Relaxed structures: Fm-3m Co(111) on P-6m2 WC(11-20)

8 cells of Co(111) on 3 of WC(11-20), with [10-1] along [1-100]; the film is strained by +1.6% and −0.9% in the plane and −0.4% along its normal. The learned potential PET-MAD placed the film on the substrate, for up to three pairs of terminations. DFT then relaxed up to 6 Å on each side of the interface, with the rest of the substrate held and the rest of the film rigid, and the same atoms of each slab alone.

The strained slab of Fm-3m Co(111) alone (Co48), relaxed in r2SCAN+rVV10:
48
Lattice="0 5.0315 0 -8.4986 0 0 0 0 24" pbc="T T F"
Co -5.008 0.906 7.011
Co -0.758 0.906 7.011
Co -7.132 2.164 7.011
Co -2.883 2.164 7.011
Co -5.008 3.422 7.011
Co -0.758 3.422 7.011
Co -7.132 4.68 7.011
Co -2.883 4.68 7.011
Co -7.831 0.906 8.953
Co -3.581 0.906 8.953
Co -5.706 2.164 8.953
Co -1.457 2.164 8.953
Co -7.831 3.422 8.953
Co -3.581 3.422 8.953
Co -5.706 4.68 8.953
Co -1.457 4.68 8.953
Co -6.405 0.906 10.991
Co -2.155 0.906 10.991
Co -4.28 2.164 10.991
Co -0.031 2.164 10.991
Co -6.405 3.422 10.991
Co -2.155 3.422 10.991
Co -4.28 4.68 10.991
Co -0.031 4.68 10.991
Co -4.978 0.906 13.007
Co -0.729 0.906 13.007
Co -7.103 2.164 13.007
Co -2.853 2.164 13.007
Co -4.978 3.422 13.007
Co -0.729 3.422 13.007
Co -7.103 4.68 13.007
Co -2.853 4.68 13.007
Co -7.811 0.906 15.022
Co -3.562 0.906 15.022
Co -5.686 2.164 15.022
Co -1.437 2.164 15.022
Co -7.811 3.422 15.022
Co -3.562 3.422 15.022
Co -5.686 4.68 15.022
Co -1.437 4.68 15.022
Co -6.394 0.906 17.037
Co -2.145 0.906 17.037
Co -4.27 2.164 17.037
Co -0.02 2.164 17.037
Co -6.394 3.422 17.037
Co -2.145 3.422 17.037
Co -4.27 4.68 17.037
Co -0.02 4.68 17.037
